Relaxed point defects in Zr4Ta9C11 (P1)

Each is one defect in a periodic cell, named by the atoms that it adds and removes. Nearby atoms may have rearranged, and its site needn't be the most stable one. Unless it was free, the lattice is the bulk crystal's, which may come from another functional.

Cu in place of one Zr atom (C44CuTa36Zr15), relaxed in r2SCAN:
96
Lattice="11.0875 0.0288 0.0013 3.7089 10.9308 0.002 -1.812 8.9662 9.9686" pbc="T T T"
Ta 0.943 2.135 0.304
Ta 6.49 2.11 0.282
Ta 5.564 7.57 0.272
Ta 11.088 7.572 0.271
C 7.443 4.059 0.728
C 6.519 9.514 0.73
C 12.061 9.517 0.73
C 1.865 4.062 0.751
Ta 2.858 5.999 1.017
Ta 8.442 6.033 1.019
Ta 7.511 11.506 1.02
Ta 13.051 11.483 1.008
C 4.595 2.643 1.469
C 10.121 2.628 1.469
C 3.676 8.096 1.468
C 9.225 8.105 1.47
Zr 5.575 4.635 1.925
Zr 4.664 10.096 1.922
Zr 10.207 10.107 1.925
Cu 11.125 4.511 2.15
Ta 2.768 3.393 2.655
Ta 8.376 3.436 2.651
Ta 1.874 8.831 2.666
Ta 7.425 8.866 2.668
C 3.59 5.281 3.014
C 9.159 5.304 3.01
C 2.693 10.741 3.021
C 8.245 10.751 3.024
Zr 4.539 7.309 3.435
Zr 10.096 7.297 3.42
Zr 3.626 12.789 3.414
Zr 9.178 12.788 3.439
C 1.033 3.879 3.884
C 6.566 3.892 3.853
C 5.642 9.347 3.856
C 11.188 9.361 3.858
Ta 1.885 5.87 4.376
Ta 7.418 5.907 4.403
Ta 6.521 11.359 4.389
Ta 12.068 11.37 4.389
C 12.897 13.406 4.548
C 2.723 7.913 4.564
C 8.273 7.919 4.553
C 7.343 13.381 4.558
Zr 10.181 4.521 4.98
Zr 3.719 9.962 4.992
Zr 9.267 9.974 4.999
Zr 8.336 15.432 4.996
C 0.077 6.54 5.404
C 5.626 6.561 5.427
C 4.713 12.022 5.425
C 10.258 12.034 5.434
Ta 0.932 8.548 5.639
Ta 6.472 8.574 5.645
Ta 11.105 14.044 5.632
Ta 5.56 14.011 5.655
C 1.824 10.56 6.17
C 7.37 10.572 6.175
C 6.441 16.041 6.153
C 11.992 16.043 6.17
Zr 3.791 7.168 6.537
Zr 9.339 7.173 6.535
Zr 2.881 12.623 6.536
Zr 8.425 12.634 6.546
C 4.704 9.202 6.968
C 10.242 9.212 6.97
C 3.775 14.657 6.961
C 9.322 14.665 6.977
Ta 5.568 11.06 7.329
Ta 11.107 11.082 7.322
Ta 4.64 16.527 7.31
Ta 10.187 16.526 7.321
Ta 2.801 9.906 8.044
Ta 7.399 15.403 8.026
Ta 8.348 9.923 8.06
Ta 1.873 15.36 8.051
C 3.769 11.801 8.475
C 9.307 11.819 8.487
C 2.84 17.251 8.474
C 8.389 17.279 8.471
Ta -0.069 8.394 8.901
Ta 5.474 8.391 8.907
Ta 4.557 13.866 8.905
Ta 10.066 13.874 8.955
C 0.955 10.386 9.206
C 6.507 10.398 9.202
C 5.582 15.857 9.201
C 11.115 15.858 9.213
Ta 1.935 12.33 9.655
Ta 7.478 12.363 9.705
Ta 6.525 17.812 9.67
Ta 12.069 17.812 9.671
C 3.719 8.99 9.923
C 9.261 9.001 9.923
C 2.796 14.449 9.923
C 8.324 14.476 9.913

Cu in place of one Ta atom (C44CuTa35Zr16), relaxed in r2SCAN:
96
Lattice="11.0875 0.0288 0.0013 3.7089 10.9308 0.002 -1.812 8.9662 9.9686" pbc="T T T"
Ta 0.906 2.09 0.244
Ta 6.43 2.127 0.304
Ta 5.572 7.565 0.278
Ta 11.108 7.593 0.284
C 1.889 4.04 0.731
C 7.439 4.051 0.727
C 6.525 9.507 0.738
C 12.075 9.535 0.723
Ta 2.885 6.038 1.021
Ta 8.429 6.037 1.027
Ta 7.507 11.501 1.031
Ta 13.093 11.515 0.979
C 4.574 2.638 1.476
C 10.133 2.643 1.461
C 3.677 8.084 1.479
C 9.22 8.113 1.477
Zr 5.575 4.628 1.93
Zr 11.114 4.64 1.916
Zr 4.683 10.065 1.947
Zr 10.21 10.105 1.927
Ta 2.79 3.391 2.655
Ta 8.337 3.397 2.664
Ta 1.884 8.855 2.66
Ta 7.43 8.856 2.677
C 3.61 5.271 3.025
C 9.157 5.289 3.024
C 2.696 10.74 3.015
C 8.247 10.75 3.037
Zr 4.548 7.297 3.446
Zr 10.085 7.328 3.448
Zr 3.617 12.769 3.44
Zr 9.163 12.78 3.456
C 1.01 3.871 3.855
C 6.557 3.885 3.864
C 5.644 9.334 3.871
C 11.189 9.36 3.861
Ta 1.897 5.871 4.381
Ta 7.432 5.899 4.393
Ta 6.499 11.374 4.356
Ta 12.056 11.36 4.399
C 2.731 7.901 4.559
C 8.268 7.924 4.585
C 7.34 13.376 4.573
C 12.881 13.393 4.561
Zr 10.177 4.52 4.996
Zr 3.725 9.964 5
Zr 9.257 9.974 5.019
Zr 8.347 15.433 5.013
C 0.081 6.541 5.432
C 5.625 6.556 5.431
C 4.707 12.019 5.434
C 10.247 12.018 5.45
Ta 0.958 8.536 5.616
Ta 6.472 8.583 5.646
Ta 5.549 14.02 5.644
Ta 11.092 14.037 5.645
C 7.325 10.578 6.119
C 1.82 10.555 6.171
C 6.451 16.028 6.174
C 11.993 16.043 6.173
Zr 3.796 7.163 6.55
Zr 2.861 12.616 6.547
Zr 9.35 7.192 6.551
Zr 8.422 12.613 6.576
C 4.71 9.196 6.977
C 10.302 9.178 6.955
C 3.775 14.654 6.97
C 9.328 14.667 6.977
Ta 11.075 11.042 7.324
Ta 5.57 11.072 7.321
Ta 4.649 16.516 7.314
Ta 10.198 16.561 7.322
Cu 8.269 9.991 7.916
Ta 2.803 9.898 8.048
Ta 1.883 15.358 8.048
Ta 7.422 15.368 8.053
C 3.749 11.795 8.482
C 9.339 11.856 8.489
C 2.846 17.251 8.478
C 8.388 17.272 8.484
Ta -0.064 8.394 8.909
Ta 5.485 8.442 8.926
Ta 4.557 13.859 8.906
Ta 10.11 13.93 8.926
C 0.959 10.377 9.205
C 6.482 10.388 9.208
C 5.588 15.85 9.204
C 11.138 15.883 9.208
Ta 7.435 12.317 9.647
Ta 1.887 12.338 9.664
Ta 6.524 17.806 9.679
Ta 12.094 17.829 9.684
C -1.795 8.945 9.944
C 3.716 8.993 9.933
C 2.8 14.449 9.926
C 8.348 14.469 9.93

Cu in place of one C atom (C43CuTa36Zr16), relaxed in r2SCAN:
96
Lattice="11.0875 0.0288 0.0013 3.7089 10.9308 0.002 -1.812 8.9662 9.9686" pbc="T T T"
Ta 6.477 2.122 0.283
Ta 1.001 2.199 0.283
Ta 5.562 7.573 0.283
Ta 11.088 7.571 0.292
C 1.903 4.07 0.724
C 7.439 4.065 0.727
C 6.54 9.505 0.742
C 12.046 9.509 0.74
Ta 2.889 6.003 1.038
Ta 8.429 6.035 1.021
Ta 7.509 11.5 1.02
Ta 12.864 11.562 1.137
C 4.595 2.642 1.469
C 10.129 2.666 1.475
C 3.675 8.071 1.486
C 9.216 8.103 1.478
Zr 5.585 4.638 1.93
Zr 11.119 4.66 1.931
Zr 10.19 10.1 1.932
Zr 4.708 10.053 1.997
Ta 2.797 3.381 2.671
Ta 8.334 3.401 2.673
Ta 1.882 8.843 2.666
Ta 7.437 8.843 2.668
C 3.618 5.273 3.03
C 9.155 5.291 3.03
C 2.686 10.732 3.035
C 8.235 10.75 3.021
Zr 3.622 12.764 3.427
Zr 9.166 12.788 3.442
Zr 4.545 7.296 3.459
Zr 10.084 7.322 3.455
C 1.011 3.875 3.859
C 6.56 3.891 3.864
C 5.642 9.328 3.868
C 11.181 9.351 3.868
Ta 1.893 5.882 4.387
Ta 7.436 5.898 4.397
Ta 6.506 11.358 4.371
Ta 12.051 11.372 4.39
C 2.719 7.905 4.566
C 8.269 7.92 4.574
C 7.343 13.389 4.554
C 12.89 13.4 4.569
Zr 3.711 9.958 5.006
Zr 9.264 9.985 4.988
Zr 2.8 15.424 5.002
Zr 8.343 15.437 5
C 0.077 6.543 5.432
C 5.627 6.558 5.441
C 4.698 12.024 5.42
C 10.251 12.038 5.426
Ta 0.935 8.547 5.643
Ta 5.55 14.025 5.64
Ta 11.097 14.039 5.649
Ta 6.476 8.567 5.656
C 7.354 10.605 6.146
C 1.822 10.569 6.164
C 6.447 16.03 6.169
C 11.997 16.046 6.177
Zr 3.795 7.159 6.547
Zr 2.874 12.624 6.537
Zr 8.412 12.66 6.526
Zr 9.337 7.189 6.572
C 4.697 9.2 6.972
C 10.249 9.219 6.961
C 3.781 14.656 6.968
C 9.32 14.675 6.967
Ta 5.541 11.086 7.307
Ta 11.097 11.08 7.318
Ta 4.651 16.521 7.316
Ta 10.186 16.54 7.318
Ta 8.271 9.981 7.945
Ta 2.811 9.897 8.04
Ta 1.887 15.337 8.044
Ta 7.419 15.37 8.044
C 3.761 11.799 8.473
C 9.302 11.826 8.467
C 2.849 17.238 8.482
C 8.389 17.263 8.481
Ta 0.161 8.331 8.802
Ta 5.489 8.404 8.911
Ta 4.561 13.866 8.907
Ta 10.098 13.893 8.893
C 0.977 10.396 9.194
C 6.488 10.404 9.193
C 5.586 15.841 9.209
C 11.119 15.829 9.209
Ta 1.922 12.342 9.659
Ta 7.451 12.341 9.671
Ta 12.011 17.698 9.682
Ta 6.537 17.794 9.662
C 3.724 8.993 9.924
Cu 9.267 8.988 9.898
C 2.809 14.448 9.932
C 8.34 14.46 9.919
